Relaxed structures from a DFT study of an adatom of S on free-standing monolayer 1T-HfS2

They can include metastable forms and reference structures, such as a clean host or a free molecule. Learned potentials proposed many of the starting structures, and made any amorphous part.

A slab (Hf36S73, charge +1, net moment 1 μB), relaxed in r2SCAN+rVV10:
109
Lattice="21.7999 0 0 -10.8999 18.8793 0 0 0 19" pbc="T T F"
S 9.084 1.058 7.35
S -5.455 13.633 7.338
S -1.817 13.637 7.339
S -3.638 16.788 7.331
S 0.004 16.789 7.345
S 5.43 1.063 7.366
S 12.734 1.056 7.381
S 16.379 1.064 7.449
S 7.264 4.209 7.37
S 10.91 4.201 7.373
S 14.557 4.193 7.423
S 3.665 4.253 7.352
S -1.818 7.321 7.428
S 1.81 7.333 7.42
S 5.445 7.346 7.394
S 9.084 7.343 7.381
S 12.729 7.331 7.389
S 16.361 7.322 7.414
S -3.631 10.476 7.365
S -0.007 10.483 7.367
S 3.635 10.487 7.375
S 7.268 10.487 7.378
S 10.896 10.483 7.376
S 14.531 10.475 7.361
S 1.817 13.641 7.353
S 5.455 13.64 7.379
S 9.077 13.638 7.394
S 12.704 13.622 7.359
S 10.868 16.721 7.358
S -7.285 16.792 7.359
S 3.641 16.798 7.379
S 7.277 16.794 7.431
S 1.746 1.085 7.473
S 19.998 1.164 7.626
S -0.099 4.139 7.599
S 18.268 4.137 7.621
Hf 1.947 3.272 8.731
Hf 10.898 -0.001 8.787
Hf 14.524 0.003 8.844
Hf 5.511 3.143 8.823
Hf 9.105 3.149 8.792
Hf 12.716 3.143 8.831
Hf 7.281 6.303 8.829
Hf 10.903 6.294 8.819
Hf -5.446 9.442 8.813
Hf 9.09 9.434 8.824
Hf 12.718 9.435 8.811
Hf -1.824 9.453 8.825
Hf 1.804 9.466 8.808
Hf 5.457 9.459 8.818
Hf -7.255 12.564 8.779
Hf -3.632 12.591 8.776
Hf -0.006 12.596 8.786
Hf 3.622 12.595 8.795
Hf 7.254 12.569 8.819
Hf 10.901 12.564 8.822
Hf -9.044 15.674 8.814
Hf -5.44 15.732 8.764
Hf -1.815 15.734 8.773
Hf 1.809 15.737 8.792
Hf 5.424 15.732 8.819
Hf 10.872 18.693 8.75
Hf -7.265 18.875 8.819
Hf -3.629 18.872 8.77
Hf 16.331 3.165 8.892
Hf 0.003 6.329 8.88
Hf 14.524 6.302 8.862
Hf 18.15 6.309 8.887
Hf 3.663 6.361 8.875
Hf 9.044 15.667 8.883
Hf 7.252 18.856 8.893
Hf -1.81 3.167 9.271
S 3.643 2.12 10.234
S 7.275 2.086 10.237
S 10.883 2.089 10.242
S 9.086 5.236 10.249
S 12.729 11.538 10.241
S -5.448 11.556 10.229
S -1.822 11.564 10.232
S 1.807 11.558 10.237
S -7.246 14.674 10.228
S -3.637 14.693 10.208
S -0.013 14.692 10.221
S 3.613 14.682 10.243
S -9.08 17.784 10.236
S -5.446 17.826 10.222
S -1.827 17.83 10.214
S 1.794 17.823 10.244
S 14.491 2.088 10.294
S 1.852 5.237 10.294
S 5.466 5.242 10.261
S 12.701 5.242 10.27
S 16.322 5.267 10.325
S -3.643 8.443 10.282
S 0.008 8.439 10.281
S 3.632 8.425 10.276
S 7.266 8.397 10.258
S 10.903 8.392 10.255
S 14.531 8.412 10.263
S 5.437 11.544 10.254
S 9.08 11.533 10.256
S 7.24 14.663 10.283
S 10.917 14.663 10.259
S 5.42 17.799 10.294
S 9.113 17.795 10.306
S 18.004 2.01 10.426
S -1.819 5.436 10.411
S 0.325 1.9 10.516
S -1.157 2.597 11.669

A slab (Hf36S73, charge +2), relaxed in HSE06:
109
Lattice="21.8967 0 0 -10.9484 18.9631 0 0 0 19" pbc="T T F"
S 20.071 1.005 7.373
S 0.072 4.224 7.378
S 18.173 4.224 7.378
S -1.825 7.399 7.41
S 7.302 16.737 7.417
S 10.944 16.738 7.415
S 3.73 4.259 7.498
S 14.518 4.258 7.502
S 1.873 7.384 7.477
S 16.374 7.384 7.478
S 3.673 10.527 7.5
S 7.308 10.5 7.535
S 10.94 10.499 7.534
S 14.575 10.526 7.5
S -3.662 10.554 7.455
S 0.013 10.554 7.456
S 9.123 13.62 7.487
S -5.483 13.711 7.485
S -1.824 13.722 7.48
S 1.834 13.712 7.488
S 5.478 13.665 7.496
S 12.769 13.665 7.493
S -7.306 16.881 7.502
S -3.651 16.882 7.511
S 0.004 16.882 7.513
S 3.657 16.881 7.507
S 1.76 1.115 7.573
S 5.463 1.082 7.561
S 9.125 1.078 7.563
S 12.786 1.082 7.566
S 16.486 1.115 7.577
S 7.301 4.219 7.59
S 10.948 4.218 7.592
S 5.498 7.366 7.557
S 9.124 7.355 7.587
S 12.75 7.365 7.559
Hf -1.826 3.231 8.584
Hf 1.983 3.301 8.829
Hf 16.266 3.3 8.833
Hf -3.651 6.378 8.841
Hf 0.002 6.378 8.841
Hf 7.33 18.782 8.767
Hf 10.918 18.782 8.766
Hf -5.468 9.51 8.898
Hf -1.825 9.517 8.863
Hf 1.819 9.51 8.898
Hf -7.287 12.632 8.921
Hf 3.638 12.632 8.923
Hf -3.646 12.661 8.902
Hf -0.003 12.661 8.904
Hf -9.093 15.749 8.92
Hf 5.444 15.749 8.924
Hf 9.124 15.683 8.909
Hf -5.469 15.806 8.923
Hf -1.825 15.809 8.939
Hf 1.82 15.806 8.928
Hf 5.531 3.156 9.039
Hf 9.124 3.164 9.017
Hf 12.718 3.156 9.043
Hf 7.308 6.329 9.037
Hf 10.94 6.33 9.039
Hf 3.681 6.4 8.995
Hf 14.566 6.399 8.998
Hf 5.484 9.495 8.973
Hf 9.124 9.469 9.005
Hf 12.764 9.495 8.973
Hf 7.291 12.603 8.952
Hf 10.957 12.603 8.951
Hf -7.308 18.957 8.963
Hf -3.651 18.954 8.963
Hf 0.002 18.954 8.967
Hf 3.66 18.957 8.969
S -1.824 5.195 10.18
S -0.197 1.999 10.328
S 18.442 1.999 10.328
S 1.781 5.272 10.327
S 16.468 5.273 10.329
S -3.628 8.417 10.305
S -0.021 8.416 10.305
S -5.458 11.589 10.346
S -1.825 11.584 10.324
S 1.809 11.589 10.347
S -9.189 17.892 10.316
S 5.541 17.892 10.32
S 9.124 17.862 10.274
S 3.58 2.144 10.373
S 7.297 2.088 10.449
S 14.668 2.145 10.378
S 5.451 5.28 10.439
S 12.797 5.281 10.442
S 7.287 8.444 10.439
S 10.961 8.444 10.439
S 3.618 8.458 10.397
S 14.63 8.459 10.398
S 5.458 11.594 10.389
S 9.124 11.593 10.401
S 12.79 11.595 10.387
S -7.296 14.745 10.36
S 0.004 14.75 10.357
S 3.647 14.744 10.364
S 7.299 14.733 10.359
S 10.95 14.733 10.357
S -3.655 14.75 10.355
S -5.502 17.909 10.385
S -1.825 17.903 10.391
S 1.852 17.909 10.389
S 10.949 2.088 10.451
S 9.123 5.262 10.464
S 20.071 2.085 11.627

A slab (Hf36S73, charge +2, net moment 2 μB), relaxed in HSE06:
109
Lattice="21.8967 0 0 -10.9484 18.9631 0 0 0 19" pbc="T T F"
S 3.772 4.285 7.008
S 18.124 4.285 7.008
S 10.947 16.715 7.008
S 1.768 1.086 7.113
S 5.482 1.072 7.093
S 9.127 1.07 7.112
S 12.769 1.07 7.113
S 16.413 1.072 7.093
S 20.126 1.085 7.112
S 0 4.15 7.113
S 7.323 4.234 7.132
S 10.948 4.232 7.142
S 14.573 4.233 7.132
S -1.846 7.373 7.092
S 1.845 7.373 7.092
S 5.503 7.386 7.132
S 16.393 7.385 7.131
S -3.666 10.53 7.111
S 0 10.535 7.087
S 3.665 10.53 7.112
S 7.314 10.526 7.142
S 14.581 10.526 7.141
S -5.487 13.685 7.111
S -1.828 13.694 7.094
S 1.827 13.694 7.095
S 5.486 13.685 7.113
S 9.128 13.665 7.132
S 12.767 13.665 7.131
S -7.311 16.84 7.092
S 7.309 16.839 7.093
S -3.65 16.857 7.087
S 0 16.86 7.095
S 3.649 16.857 7.088
S 9.132 7.38 7.166
S 12.763 7.38 7.166
S 10.948 10.525 7.166
Hf 2.047 3.289 8.316
Hf 19.849 3.289 8.315
Hf 10.947 18.706 8.315
Hf -0.001 6.343 8.485
Hf -1.82 9.502 8.516
Hf 1.818 9.502 8.517
Hf -3.642 12.647 8.531
Hf 3.641 12.647 8.532
Hf -0.001 12.65 8.526
Hf -5.454 15.798 8.516
Hf -1.818 15.799 8.526
Hf 1.817 15.799 8.526
Hf 5.453 15.798 8.518
Hf -3.635 18.948 8.517
Hf 3.634 18.948 8.518
Hf -7.281 18.952 8.486
Hf -0.001 18.954 8.532
Hf 7.279 18.952 8.486
Hf 5.568 3.159 8.562
Hf 9.149 3.161 8.567
Hf 12.746 3.161 8.567
Hf 16.328 3.159 8.563
Hf 7.322 6.335 8.601
Hf 10.948 6.329 8.608
Hf 14.573 6.335 8.6
Hf -3.696 6.404 8.562
Hf 3.694 6.404 8.562
Hf -5.488 9.504 8.565
Hf 5.487 9.504 8.567
Hf 9.13 9.478 8.608
Hf 12.766 9.478 8.608
Hf -7.287 12.619 8.565
Hf 7.286 12.619 8.567
Hf 10.948 12.615 8.6
Hf -9.076 15.722 8.562
Hf 9.075 15.722 8.563
S 3.61 2.139 9.898
S 18.286 2.139 9.898
S -1.833 5.218 9.897
S 1.832 5.218 9.897
S -0.001 8.402 9.944
S -9.172 17.928 9.897
S -5.497 17.923 9.945
S 5.496 17.923 9.946
S 9.171 17.928 9.898
S 7.301 2.088 9.991
S 10.948 2.09 9.996
S 14.595 2.088 9.992
S 5.464 5.262 9.987
S 9.123 5.254 10.024
S 12.773 5.254 10.024
S 16.432 5.262 9.987
S -3.635 8.44 9.99
S 3.633 8.44 9.991
S 7.286 8.435 10.024
S 10.948 8.428 10.043
S 14.61 8.435 10.023
S -5.46 11.597 9.995
S -1.819 11.585 9.961
S 1.817 11.585 9.961
S 5.459 11.597 9.996
S 9.111 11.596 10.024
S 12.785 11.596 10.023
S -0.001 14.749 9.961
S -7.282 14.756 9.99
S -3.65 14.757 9.961
S 3.649 14.757 9.962
S 7.281 14.756 9.992
S 10.948 14.76 9.987
S -1.832 17.906 9.961
S 1.83 17.906 9.962
S 0 2.108 10.094
S -0.008 2.105 11.992

A slab (Hf36S73, charge +1, net moment 1 μB), relaxed in HSE06:
109
Lattice="21.8967 0 0 -10.9484 18.9631 0 0 0 19" pbc="T T F"
S 5.477 1.065 7.532
S 9.135 1.059 7.503
S 12.794 1.054 7.531
S 7.292 4.232 7.55
S 10.938 4.229 7.521
S 12.753 7.387 7.535
S -3.639 10.517 7.531
S 14.58 10.537 7.521
S -5.474 13.683 7.503
S -1.805 13.679 7.51
S -7.308 16.848 7.533
S -3.636 16.849 7.489
S 0.025 16.848 7.51
S 16.467 1.055 7.632
S 3.642 4.218 7.643
S 14.58 4.224 7.552
S -1.804 7.335 7.632
S 5.436 7.365 7.62
S 9.096 7.389 7.561
S 16.405 7.385 7.552
S 0.013 10.509 7.571
S 3.644 10.521 7.6
S 7.281 10.546 7.592
S 10.922 10.552 7.561
S 1.843 13.685 7.553
S 5.484 13.708 7.601
S 9.113 13.734 7.622
S 12.753 13.693 7.551
S 3.679 16.858 7.571
S 10.941 16.86 7.644
S 1.786 1.075 7.686
S 18.209 4.236 7.663
S 1.804 7.328 7.673
S 7.329 16.898 7.675
S 20.147 1.139 7.878
S -0.036 4.107 7.877
Hf -3.642 12.643 8.936
Hf -5.446 15.788 8.927
Hf -1.81 15.794 8.927
Hf -3.623 18.946 8.926
Hf 0.003 18.956 8.936
Hf 14.582 0 8.996
Hf 5.543 3.151 9.006
Hf 9.137 3.16 8.952
Hf 12.742 3.166 8.961
Hf 16.327 3.18 9.044
Hf 7.305 6.329 9.018
Hf 10.933 6.331 8.972
Hf 14.556 6.345 8.988
Hf 18.182 6.394 9.044
Hf -1.833 9.496 8.996
Hf 1.818 9.488 9.036
Hf 5.475 9.491 9.035
Hf 9.119 9.484 9.009
Hf 12.757 9.49 8.972
Hf 16.402 9.505 8.962
Hf -7.291 12.63 8.953
Hf 0.003 12.642 8.974
Hf 3.645 12.645 9.013
Hf 7.291 12.636 9.036
Hf 10.945 12.633 9.02
Hf -9.08 15.748 9.007
Hf 1.826 15.8 8.975
Hf 5.464 15.806 9.038
Hf -7.247 18.934 8.969
Hf 18.223 -0.001 9.15
Hf 1.968 3.18 9.101
Hf -0.012 6.344 9.148
Hf 3.668 6.352 9.121
Hf 9.106 15.77 9.122
Hf 11.003 18.828 9.101
Hf 19.888 3.267 9.18
S 7.338 2.075 10.4
S 10.935 2.095 10.387
S 14.524 2.108 10.44
S 9.133 5.252 10.412
S 12.745 5.27 10.405
S 10.949 8.427 10.417
S -3.687 8.492 10.44
S 14.581 8.451 10.405
S -5.469 11.606 10.387
S -1.834 11.607 10.404
S 1.811 11.604 10.443
S 12.791 11.588 10.413
S -7.251 14.732 10.401
S -3.635 14.748 10.366
S -0.009 14.754 10.393
S 3.629 14.753 10.443
S -5.428 17.883 10.379
S -1.816 17.898 10.366
S 1.804 17.909 10.404
S 3.765 2.052 10.471
S 5.511 5.243 10.469
S 16.355 5.307 10.451
S 7.304 8.428 10.453
S -0.019 8.473 10.498
S 3.648 8.452 10.5
S 5.464 11.594 10.464
S 9.127 11.584 10.453
S 7.278 14.738 10.501
S 10.988 14.73 10.471
S -9.019 17.837 10.472
S 5.425 17.904 10.499
S 18.063 2.12 10.564
S 1.846 5.249 10.554
S -1.929 5.422 10.564
S 9.15 17.901 10.556
S 0.7 1.704 11.063
S -0.984 2.682 11.511

A slab (Hf36S73, charge +1, net moment 1 μB), relaxed in HSE06:
109
Lattice="21.8967 0 0 -10.9484 18.9631 0 0 0 19" pbc="T T F"
S 20.072 1.002 7.147
S 1.917 1.096 7.098
S 16.332 1.096 7.098
S 0.014 4.209 7.141
S 18.235 4.208 7.141
S -1.824 7.372 7.14
S -3.65 10.533 7.149
S 0.002 10.533 7.149
S 9.124 13.616 7.091
S -5.471 13.695 7.144
S 1.822 13.695 7.144
S 5.479 13.682 7.139
S 12.77 13.682 7.139
S -7.283 16.868 7.143
S 3.635 16.868 7.143
S 7.316 16.87 7.116
S 10.932 16.87 7.115
S 5.496 1.065 7.176
S 9.124 1.065 7.184
S 12.752 1.064 7.176
S 3.672 4.222 7.171
S 7.307 4.218 7.195
S 10.941 4.218 7.194
S 14.576 4.222 7.171
S 1.836 7.37 7.157
S 5.486 7.37 7.176
S 9.124 7.369 7.191
S 12.762 7.37 7.176
S 16.412 7.37 7.157
S 3.656 10.527 7.157
S 7.302 10.52 7.168
S 10.946 10.521 7.168
S 14.592 10.527 7.157
S -1.824 13.698 7.153
S -3.643 16.866 7.165
S -0.005 16.866 7.165
Hf 0.15 0.066 8.437
Hf 18.097 0.067 8.438
Hf 9.124 15.657 8.419
Hf -9.111 15.797 8.542
Hf 5.462 15.797 8.543
Hf 7.315 0.001 8.613
Hf 10.933 0.001 8.613
Hf -1.824 3.162 8.551
Hf 1.852 3.204 8.6
Hf 5.489 3.168 8.626
Hf 9.124 3.166 8.636
Hf 12.759 3.169 8.626
Hf 16.396 3.204 8.6
Hf -3.646 6.326 8.569
Hf -0.003 6.327 8.569
Hf 3.658 6.332 8.604
Hf 7.304 6.321 8.631
Hf 10.945 6.321 8.631
Hf 14.59 6.332 8.604
Hf -5.47 9.482 8.584
Hf -1.824 9.482 8.58
Hf 1.821 9.482 8.584
Hf 5.468 9.469 8.602
Hf 9.124 9.47 8.62
Hf 12.78 9.47 8.602
Hf -7.286 12.64 8.572
Hf -3.645 12.638 8.583
Hf -0.004 12.638 8.583
Hf 3.637 12.64 8.572
Hf 7.27 12.601 8.6
Hf 10.978 12.601 8.6
Hf -5.465 15.793 8.577
Hf -1.825 15.797 8.592
Hf 1.815 15.793 8.577
Hf -7.241 18.96 8.607
Hf 3.592 18.961 8.606
S 9.125 17.953 9.937
S 0.007 2.073 9.967
S 3.647 2.104 10.033
S 14.602 2.105 10.033
S 18.241 2.074 9.967
S -1.824 5.246 9.997
S 1.816 5.272 10.028
S 16.432 5.272 10.028
S -3.645 8.42 10.012
S -0.003 8.42 10.012
S 3.643 8.434 10.034
S 14.605 8.434 10.034
S -5.476 11.591 10.014
S -1.824 11.584 10.016
S 1.827 11.591 10.014
S 5.466 11.597 10.029
S 9.124 11.601 10.027
S 12.782 11.597 10.029
S -3.654 14.744 10.019
S 0.006 14.744 10.019
S -7.315 14.756 9.999
S 3.666 14.756 9.999
S 7.332 14.774 9.96
S 10.916 14.775 9.96
S -9.146 17.919 9.973
S -5.471 17.896 10.037
S -1.824 17.898 10.044
S 1.823 17.896 10.037
S 5.496 17.919 9.972
S 7.299 2.101 10.059
S 10.949 2.101 10.058
S 5.468 5.273 10.054
S 9.124 5.271 10.067
S 12.78 5.273 10.053
S 7.293 8.437 10.051
S 10.955 8.437 10.051
S 9.121 17.75 11.909

A slab (Hf36S73), relaxed in HSE06:
109
Lattice="21.8967 0 0 -10.9484 18.9631 0 0 0 19" pbc="T T F"
S 9.112 1.042 7.622
S 12.785 1.042 7.622
S 10.948 4.224 7.608
S 9.116 7.394 7.638
S 12.781 7.394 7.637
S 0.001 16.833 7.624
S 5.426 1.035 7.738
S 16.471 1.035 7.738
S 7.302 4.221 7.653
S 14.595 4.222 7.652
S 5.449 7.37 7.701
S 16.448 7.371 7.7
S -3.635 10.518 7.687
S 0 10.499 7.698
S 3.635 10.518 7.688
S 7.293 10.557 7.673
S 10.948 10.574 7.67
S 14.604 10.557 7.672
S -5.482 13.709 7.693
S -1.826 13.674 7.655
S 1.827 13.674 7.656
S 5.482 13.709 7.694
S 9.131 13.754 7.749
S 12.765 13.754 7.749
S -3.674 16.84 7.67
S 3.674 16.84 7.671
S 3.663 4.207 7.798
S 18.233 4.207 7.797
S -1.792 7.316 7.794
S 1.793 7.316 7.794
S -7.333 16.892 7.798
S 7.333 16.891 7.799
S 10.948 17.055 8.04
S 1.705 1.046 8.064
S 20.192 1.046 8.064
S 0 4.08 8.065
Hf 9.144 3.159 9.048
Hf 12.752 3.159 9.048
Hf 0 18.95 9.038
Hf 5.552 3.158 9.144
Hf 16.344 3.158 9.143
Hf 7.319 6.336 9.096
Hf 10.948 6.333 9.053
Hf 14.577 6.336 9.095
Hf -1.824 9.479 9.145
Hf 1.825 9.478 9.146
Hf 5.49 9.502 9.108
Hf 9.128 9.498 9.085
Hf 12.769 9.498 9.085
Hf 16.407 9.502 9.107
Hf -3.65 12.64 9.106
Hf 0 12.638 9.1
Hf 3.651 12.64 9.107
Hf -7.307 12.665 9.134
Hf 7.307 12.665 9.135
Hf 10.948 12.657 9.149
Hf -1.824 15.793 9.071
Hf 1.825 15.793 9.072
Hf -3.635 18.947 9.087
Hf 3.636 18.947 9.088
Hf 3.684 6.36 9.218
Hf 18.213 6.361 9.217
Hf -5.477 15.793 9.16
Hf 5.478 15.794 9.162
Hf 1.992 3.195 9.326
Hf 19.903 3.196 9.326
Hf 0 6.315 9.322
Hf 9.151 15.833 9.258
Hf 12.746 15.833 9.258
Hf -7.277 18.945 9.278
Hf 7.279 18.945 9.277
Hf 0.001 0.145 9.813
S 7.379 2.094 10.531
S 10.949 2.095 10.48
S 14.518 2.095 10.531
S 9.149 5.263 10.496
S 12.748 5.263 10.495
S 7.318 8.435 10.529
S 10.949 8.423 10.505
S 14.579 8.435 10.528
S -5.466 11.587 10.547
S -1.822 11.6 10.548
S 1.822 11.6 10.549
S 5.466 11.587 10.548
S -3.615 14.739 10.543
S 0 14.749 10.513
S 3.615 14.739 10.544
S -1.798 17.901 10.501
S 1.798 17.901 10.501
S 5.546 5.28 10.577
S 16.351 5.28 10.576
S -3.675 8.47 10.592
S 0 8.48 10.636
S 3.675 8.47 10.593
S 9.119 11.571 10.554
S 12.778 11.572 10.554
S -7.251 14.712 10.613
S 7.252 14.712 10.614
S -5.385 17.888 10.608
S 5.386 17.888 10.609
S 3.864 2.104 10.697
S 18.034 2.104 10.697
S -1.896 5.338 10.717
S 1.895 5.339 10.718
S 10.949 14.698 10.664
S -8.976 17.799 10.826
S 8.976 17.799 10.826
S -1.033 1.955 11.39
S 1.035 1.956 11.392

A slab (Hf36S73), relaxed in HSE06:
109
Lattice="21.8967 0 0 -10.9484 18.9631 0 0 0 19" pbc="T T F"
S 5.448 1.041 7.336
S 9.114 1.052 7.279
S 12.773 1.065 7.292
S 16.406 1.104 7.343
S 3.626 4.195 7.334
S 7.289 4.207 7.284
S 10.956 4.219 7.287
S 14.62 4.218 7.335
S -1.819 7.361 7.329
S 1.809 7.36 7.303
S 5.469 7.366 7.275
S 9.133 7.377 7.285
S 12.784 7.381 7.307
S 16.433 7.37 7.327
S -3.649 10.536 7.302
S -0.004 10.531 7.281
S 3.648 10.535 7.269
S 7.31 10.53 7.289
S 14.599 10.547 7.328
S 10.964 10.553 7.335
S -5.483 13.708 7.331
S -1.831 13.695 7.283
S 1.828 13.698 7.27
S 5.492 13.718 7.312
S 9.16 13.659 7.346
S -3.669 16.85 7.307
S -0.001 16.855 7.273
S 3.678 16.86 7.312
S -0.019 4.186 7.398
S 18.275 4.189 7.41
S 12.765 13.732 7.412
S -7.333 16.853 7.4
S 7.372 16.897 7.48
S 1.687 0.973 7.613
S 20.187 0.986 7.654
S 10.947 16.989 7.658
Hf 10.931 0.002 8.703
Hf 9.118 3.159 8.709
Hf 12.76 3.166 8.738
Hf 3.643 6.313 8.732
Hf 7.295 6.317 8.706
Hf 10.943 6.318 8.729
Hf -5.463 9.488 8.742
Hf -1.817 9.485 8.734
Hf 1.827 9.481 8.713
Hf 5.468 9.465 8.698
Hf 9.122 9.468 8.736
Hf -3.643 12.647 8.736
Hf 0 12.642 8.708
Hf 3.646 12.641 8.702
Hf -1.824 15.804 8.717
Hf 1.822 15.8 8.704
Hf -3.659 18.961 8.736
Hf 3.64 0.014 8.826
Hf 18.143 0.113 8.784
Hf 1.832 3.145 8.824
Hf 5.476 3.161 8.751
Hf 16.399 3.213 8.835
Hf -3.632 6.333 8.773
Hf 0.015 6.321 8.785
Hf 14.594 6.336 8.754
Hf 12.785 9.471 8.753
Hf 7.275 12.605 8.755
Hf 10.983 12.596 8.837
Hf -7.279 12.651 8.774
Hf 9.169 15.656 8.79
Hf -5.467 15.815 8.788
Hf 5.474 15.802 8.8
Hf 3.606 18.961 8.755
Hf -1.807 3.175 8.903
Hf -9.103 15.81 8.905
Hf 10.911 18.942 9.428
S 9.119 5.265 10.147
S 3.655 8.441 10.147
S 7.289 8.419 10.147
S 1.828 11.593 10.14
S 0.007 14.748 10.142
S 3.704 2.139 10.245
S 7.319 2.112 10.163
S 10.936 2.104 10.151
S 14.557 2.109 10.197
S 1.855 5.325 10.215
S 5.488 5.283 10.161
S 12.762 5.272 10.171
S 16.412 5.307 10.225
S 10.946 8.416 10.17
S 14.606 8.433 10.188
S -3.641 8.452 10.186
S 0.012 8.459 10.175
S -5.449 11.583 10.187
S -1.809 11.597 10.159
S 5.45 11.565 10.153
S 9.104 11.551 10.197
S 12.802 11.558 10.226
S -3.617 14.743 10.178
S 3.623 14.733 10.166
S 7.263 14.668 10.214
S -5.41 17.907 10.219
S -1.81 17.907 10.151
S 1.794 17.9 10.155
S 5.388 17.92 10.212
S 18.196 2.123 10.3
S -1.826 5.337 10.257
S -7.24 14.713 10.259
S 10.937 14.696 10.304
S 0.049 2.338 10.413
S 8.76 17.701 10.382
S -8.9 17.838 10.414
S 10.079 18.464 11.731

A slab (Hf36S73, charge -1, net moment 1 μB), relaxed in r2SCAN+rVV10:
109
Lattice="21.7999 0 0 -10.8999 18.8793 0 0 0 19" pbc="T T F"
S 9.074 1.036 7.631
S 12.726 1.036 7.632
S 10.9 4.205 7.609
S 9.078 7.362 7.642
S 12.722 7.362 7.643
S 0 16.758 7.638
S 5.406 1.029 7.735
S 16.394 1.029 7.735
S 7.271 4.204 7.653
S 14.528 4.204 7.654
S 5.428 7.338 7.7
S 16.372 7.338 7.701
S -3.619 10.474 7.693
S 0 10.455 7.698
S 3.619 10.474 7.692
S 7.26 10.508 7.673
S 10.9 10.526 7.676
S 14.54 10.508 7.674
S -5.456 13.646 7.701
S -1.819 13.614 7.669
S 1.818 13.614 7.668
S 5.455 13.646 7.7
S 9.091 13.688 7.75
S -3.655 16.765 7.675
S 3.654 16.765 7.674
S 3.642 4.187 7.777
S 18.157 4.187 7.778
S -1.785 7.288 7.79
S 1.784 7.288 7.79
S 12.709 13.688 7.75
S -7.297 16.812 7.793
S 7.297 16.812 7.793
S 1.71 1.044 8.048
S 20.089 1.043 8.048
S 10.9 16.97 8.01
S 0 4.073 8.054
Hf 5.518 3.149 9.142
Hf 9.102 3.146 9.059
Hf 12.698 3.146 9.06
Hf 16.282 3.149 9.143
Hf 7.284 6.307 9.099
Hf 10.9 6.304 9.064
Hf 14.516 6.307 9.1
Hf -5.459 9.454 9.118
Hf 5.459 9.454 9.117
Hf 9.086 9.454 9.096
Hf 12.714 9.454 9.096
Hf -7.274 12.606 9.143
Hf -3.634 12.582 9.122
Hf 0 12.576 9.116
Hf 3.634 12.582 9.121
Hf 7.273 12.606 9.143
Hf -1.817 15.722 9.091
Hf 1.817 15.722 9.09
Hf -3.622 18.865 9.1
Hf 0 18.867 9.056
Hf 3.621 18.865 9.1
Hf 3.662 6.324 9.216
Hf 18.137 6.323 9.217
Hf -1.817 9.432 9.156
Hf 1.816 9.432 9.155
Hf 10.9 12.601 9.156
Hf -5.455 15.725 9.171
Hf 5.454 15.724 9.17
Hf 1.977 3.185 9.33
Hf 19.824 3.184 9.33
Hf 0 6.285 9.319
Hf 9.111 15.765 9.254
Hf 12.688 15.765 9.255
Hf -7.248 18.865 9.27
Hf 7.247 18.864 9.271
Hf -0.001 0.154 9.788
S 7.341 2.089 10.547
S 10.899 2.087 10.498
S 14.458 2.089 10.547
S 9.106 5.24 10.509
S 12.693 5.24 10.51
S 7.283 8.395 10.541
S 10.899 8.385 10.526
S 14.516 8.395 10.543
S 0 14.683 10.539
S -1.792 17.824 10.521
S 1.791 17.824 10.521
S 5.52 5.257 10.584
S 16.28 5.257 10.585
S -3.658 8.428 10.611
S 0 8.44 10.649
S 3.658 8.428 10.61
S -5.443 11.535 10.563
S -1.815 11.547 10.566
S 1.814 11.547 10.566
S 5.443 11.534 10.562
S 9.079 11.521 10.568
S 12.72 11.522 10.569
S -7.224 14.649 10.628
S 7.223 14.648 10.627
S -3.602 14.673 10.564
S 3.602 14.673 10.563
S -5.367 17.811 10.618
S 5.366 17.811 10.618
S 3.85 2.095 10.702
S 17.949 2.094 10.702
S -1.886 5.319 10.724
S 1.886 5.32 10.724
S 10.9 14.638 10.671
S -8.944 17.726 10.82
S 8.943 17.725 10.82
S -1.04 1.952 11.39
S 1.038 1.952 11.39
